Relaxed surfaces of Sr2ZnReO6 (I4/m)

Miller indices refer to the conventional cell with roughly a = 5.6 Å, c = 8.0 Å. A slab's termination, or an adsorbate's site, needn't be the most stable one. Unless it was free, the lattice is the bulk crystal's, which may come from another functional.

A (101) slab (36 O, 6 Re, 12 Sr and 6 Zn atoms, net moment 1.9 μB), relaxed in r2SCAN:
60
Lattice="5.6305 0 0 -0.1301 9.642 0 0 0 29.0777" pbc="T T F"
Zn -0.013 9.544 7.892
O 1.622 9.049 8.841
O 1.44 3.585 8.871
O 2.472 6.44 8.917
O 4.392 8.406 8.894
O 5.369 1.489 9.011
O 4.393 4.023 9.04
Sr 2.897 1.571 9.078
Sr -0.015 6.277 9.076
Re 0.06 3.115 9.914
Re 2.812 7.903 9.875
O 3.045 9.443 11.019
O 1.313 2.146 11.067
O 0.325 4.629 11.06
Sr 2.851 4.675 11.126
O 4.027 6.914 11.069
O 1.31 7.396 11.069
O 4.28 2.524 11.18
Sr -0.035 9.509 11.161
Zn 2.928 1.473 12.294
Zn 0.042 6.328 12.284
O 1.504 0.367 13.334
O 4.246 5.195 13.315
Sr 2.828 7.877 13.319
Sr 0.08 3.063 13.361
O 4.455 0.777 13.504
O 2.602 3.086 13.519
O 1.575 5.618 13.483
O 5.354 7.902 13.525
Re 2.917 4.698 14.526
Re 0.038 9.506 14.552
O 0.482 1.476 15.559
O 4.26 3.785 15.574
O 3.231 6.302 15.553
O 1.38 8.586 15.595
Sr 3.005 1.499 15.717
O 1.581 4.195 15.744
Sr 0.127 6.327 15.759
O 4.339 9.01 15.763
Zn 0.157 3.089 16.783
Zn 2.912 7.876 16.793
O 4.435 2.038 17.898
Sr 2.989 4.695 17.917
O 1.772 2.416 18.011
O 1.645 6.808 18.009
O 4.558 7.29 18.008
Sr 0.103 9.529 17.951
O 2.629 9.575 18.017
O 5.539 4.761 18.059
Re 3.025 1.447 19.164
Re 0.142 6.301 19.203
O 4.322 0.539 20.038
Sr 0.187 2.991 20
Sr 2.969 7.927 20.002
O 3.346 3.073 20.066
O 1.644 0.977 20.207
O 1.333 5.155 20.237
O 4.193 5.798 20.183
O 0.482 7.764 20.161
Zn 2.967 4.66 21.186

A (101) slab (36 O, 6 Re, 12 Sr and 6 Zn atoms, net moment 6 μB), relaxed in r2SCAN:
60
Lattice="5.6305 0 0 -0.1301 9.642 0 0 0 29.0777" pbc="T T F"
Zn 0.131 9.42 8.293
O 1.92 9.048 8.49
O 1.362 3.601 8.841
O 4.467 8.215 8.815
O 5.352 1.461 8.879
O 2.438 6.399 8.889
Sr 2.923 1.645 9.043
O 4.267 3.959 9.119
Sr -0.03 6.102 9.054
Re 2.827 7.867 9.82
Re 0.059 3.091 9.941
O 1.226 7.495 10.921
O 3.052 9.428 10.901
O 1.407 2.097 11.037
O 0.324 4.635 11.096
Sr 2.856 4.611 11.142
O 3.932 6.888 11.085
O 4.381 2.408 11.212
Sr -0.081 9.582 11.317
Zn 0.062 6.346 12.222
Zn 2.91 1.462 12.282
O 4.293 5.227 13.348
Sr 2.837 7.883 13.339
O 1.537 0.373 13.384
Sr 0.101 3.075 13.387
O 1.611 5.663 13.449
O 4.458 0.765 13.494
O 2.632 3.112 13.483
O 5.377 7.906 13.482
Re 2.929 4.72 14.5
Re 0.026 9.484 14.578
O 0.452 1.45 15.595
O 4.257 3.797 15.584
O 3.208 6.298 15.596
O 1.344 8.542 15.628
Sr 2.983 1.487 15.691
O 1.547 4.189 15.694
Sr 0.117 6.321 15.739
O 4.292 8.977 15.73
Zn 0.174 3.1 16.796
Zn 2.892 7.858 16.855
Sr 3.036 4.622 17.76
O 4.334 2.154 17.865
Sr 0.098 9.593 17.936
O 1.677 2.465 18.041
O 4.653 7.316 17.993
O 2.631 9.569 17.982
O 5.533 4.776 18.177
O 1.728 6.709 18.156
Re 3.025 1.471 19.137
Re 0.128 6.337 19.257
O 4.448 0.603 19.959
Sr 0.161 2.917 20.034
Sr 2.984 8.102 20.023
O 1.722 0.961 20.237
O 3.363 3.101 20.198
O 0.516 7.805 20.188
O 4.117 5.989 20.262
O 1.034 5.156 20.588
Zn 2.824 4.785 20.785

A (101) slab (36 O, 6 Re, 12 Sr and 6 Zn atoms, net moment 2 μB), relaxed in r2SCAN with the first 20 atoms held:
60
Lattice="5.6305 0 0 -0.1301 9.642 0 0 0 28.0813" pbc="T T F"
O 1.484 0.406 12.259
O 4.234 5.227 12.259
O 4.407 0.664 12.446
Sr 0.093 3.108 12.4
O 1.527 5.485 12.446
Sr 2.843 7.929 12.4
O 2.678 3.041 12.651
O 5.429 7.862 12.651
Re 2.917 4.692 13.542
Re 0.037 9.513 13.542
O 0.406 1.521 14.434
O 3.156 6.342 14.434
O 4.308 3.898 14.638
O 1.428 8.719 14.638
Sr 2.992 1.454 14.685
Sr 0.111 6.275 14.685
O 1.601 4.156 14.826
O 4.351 8.977 14.826
Zn 0.179 3.041 15.822
Zn 2.93 7.862 15.822
O 1.418 3.583 7.826
O 4.168 8.404 7.826
O 4.407 4.092 7.988
O 1.527 8.913 7.988
Sr 2.852 1.552 8.066
O 5.327 1.552 8.089
Sr -0.028 6.373 8.066
O 2.447 6.373 8.089
Re 0.034 3.146 8.875
Re 2.784 7.967 8.875
O 0.312 4.727 9.973
O 3.062 9.548 9.973
O 1.332 2.268 10.078
Sr 2.846 4.753 10.113
O 4.082 7.089 10.078
Sr -0.035 9.574 10.113
O 4.288 2.636 10.212
O 1.408 7.457 10.212
Zn 2.921 1.505 11.274
Zn 0.041 6.326 11.274
O 4.36 1.945 16.834
O 1.48 6.766 16.834
Sr 3.011 4.616 16.919
Sr 0.131 9.437 16.919
O 1.681 2.23 17.065
O 4.431 7.051 17.065
O 5.567 4.586 17.185
O 2.687 9.407 17.185
Re 3.089 1.408 18.171
Re 0.209 6.229 18.171
O 3.41 3.119 19.018
O 0.53 7.94 19.018
O 4.556 0.574 19.097
Sr 0.283 3.012 19.081
O 1.676 5.395 19.097
Sr 3.033 7.833 19.081
O 1.797 0.953 19.414
O 4.548 5.774 19.414
Zn 3.088 4.612 20.267
Zn 0.207 9.433 20.267

A (112) slab (24 O, 4 Re, 8 Sr and 4 Zn atoms, net moment 4 μB), relaxed in r2SCAN with the first 16 atoms held:
40
Lattice="5.6305 0 0 0.0247 7.8105 0 0 0 26.551" pbc="T T F"
O 3.286 1.833 11.629
Sr 0.241 1.925 11.871
Zn 3.06 3.878 11.868
Sr 0.248 5.83 11.865
Re 3.072 7.783 11.868
O 2.833 5.922 12.108
O 1.731 0.287 13.223
O 4.463 7.779 13.221
O 1.638 3.554 13.328
O 4.562 3.873 13.33
O 0.561 5.729 14.443
Sr 3.128 1.916 14.68
Re 0.322 3.869 14.683
Sr 3.146 5.821 14.686
Zn 0.334 7.774 14.683
O 0.083 2.008 14.922
O 1.527 3.607 7.814
O 4.313 3.97 7.897
O 0.415 5.842 8.844
Re 0.167 3.91 8.887
O 5.567 1.912 9.161
Sr 3.016 2.118 9.184
Sr 2.957 5.653 9.214
Zn 0.191 7.777 9.244
O 1.72 0.01 10.418
O 1.576 3.871 10.401
O 4.348 7.416 10.449
O 4.566 4.114 10.455
O 1.649 3.832 16.133
O 4.677 4.236 16.102
O 4.458 7.537 16.096
O 1.818 7.781 16.15
Zn 3.203 3.875 17.307
Sr 0.437 5.999 17.337
Sr 0.353 1.723 17.367
O 3.433 1.929 17.39
O 2.979 5.809 17.707
Re 3.227 7.742 17.664
O 1.843 0.234 18.737
O 4.711 7.682 18.654

A (301) slab (72 O, 12 Re, 24 Sr and 12 Zn atoms, net moment 7.9 μB), relaxed in r2SCAN with the first 46 atoms held:
120
Lattice="11.1006 0 0 -2.79 12.4184 0 0 0 27.4098" pbc="T T F"
O 1.179 9.472 11.754
O 6.729 9.472 11.754
Zn -0.03 1.229 11.909
Zn 5.521 1.229 11.909
O 1.522 5.404 12.065
O 7.073 5.404 12.065
O 2.731 11.605 12.375
O 8.281 11.605 12.375
Sr -0.044 11.684 12.357
Sr 5.506 11.684 12.357
O -1.147 5.51 12.528
O 4.403 5.51 12.528
Re 2.731 9.713 12.807
Re 8.281 9.713 12.807
O 3.848 1.498 13.087
O 9.398 1.498 13.087
O 2.731 7.821 13.239
O 8.281 7.821 13.239
Sr -0.044 7.741 13.257
Sr 5.506 7.741 13.257
O 1.179 1.603 13.549
O 6.729 1.603 13.549
Zn 2.731 5.778 13.705
Zn 8.281 5.778 13.705
O -1.268 9.953 13.861
O 4.283 9.953 13.861
O 2.731 3.735 14.171
O 8.281 3.735 14.171
Sr -0.044 3.815 14.153
Sr 5.506 3.815 14.153
O 1.613 10.059 14.323
O 7.164 10.059 14.323
Re 2.731 1.844 14.603
Re 8.281 1.844 14.603
O 1.058 6.047 14.882
O 6.608 6.047 14.882
O -0.059 12.37 15.034
O 5.491 12.37 15.034
Sr 2.716 12.291 15.053
Sr 8.266 12.291 15.053
O 3.939 6.152 15.345
O 9.489 6.152 15.345
Zn -0.059 10.327 15.5
Zn 5.491 10.327 15.5
O 4.283 2.084 15.656
O 9.833 2.084 15.656
O 4.031 0.019 7.888
O 9.595 0.104 7.877
O 1.291 0.277 8.124
O 6.836 0.378 8.125
Zn 8.306 4.376 8.465
O 2.869 2.297 8.814
O 8.464 2.389 8.818
Re 2.806 0.497 9.038
Re 8.36 0.509 9.043
Sr 0.089 2.415 8.957
Sr 5.541 2.42 8.951
O 6.654 4.601 9.487
O 0.933 4.793 9.495
O -0.052 11.04 9.735
O 5.501 11.065 9.688
Sr 2.803 11.266 9.764
Sr 8.348 11.265 9.77
O 4.024 5.007 9.967
O 9.397 4.954 9.967
O 4.194 0.774 10.402
O 9.747 0.798 10.398
Zn -0.106 9.14 10.353
Zn 5.456 9.119 10.351
O 1.542 0.882 10.634
O 7.099 0.901 10.635
O 5.657 7.137 10.554
O 0.019 7.159 10.597
Sr 2.747 6.997 10.727
Sr 8.299 7.022 10.727
Re -0.03 5.186 10.934
Re 5.523 5.16 10.94
O -1.877 9.306 11.077
O 3.682 9.289 11.051
Sr 2.758 3.125 11.437
O -0.069 3.278 11.398
O 5.476 3.277 11.437
Sr 8.306 3.1 11.46
Sr 2.705 8.457 15.95
O -0.02 8.279 16.012
O 5.535 8.279 15.973
Sr 8.254 8.431 15.972
O 1.788 2.251 16.333
O 7.329 2.267 16.359
Re -0.059 6.371 16.476
Re 5.489 6.397 16.47
Sr 2.712 4.534 16.683
Sr 8.264 4.56 16.683
O -0.108 4.398 16.813
O -1.631 10.674 16.776
O 3.913 10.656 16.775
O 5.354 4.42 16.856
O 1.265 10.759 17.012
O 6.817 10.782 17.008
Zn 0.017 2.417 17.057
Zn 5.556 2.437 17.059
O 6.988 6.55 17.443
O 1.615 6.603 17.443
Sr 2.664 0.292 17.639
Sr 8.208 0.291 17.646
O -0.037 0.516 17.675
O 5.51 0.491 17.722
O -1.022 6.764 17.914
O 4.358 6.955 17.923
Re 2.652 11.047 18.367
Re 8.206 11.059 18.372
Sr -0.178 9.141 18.453
Sr 5.471 9.136 18.459
O 2.547 9.167 18.592
O 8.143 9.26 18.596
Zn 2.706 7.18 18.945
O 4.176 11.178 19.285
O -1.38 11.28 19.286
O 1.416 11.453 19.533
O 6.981 11.537 19.522
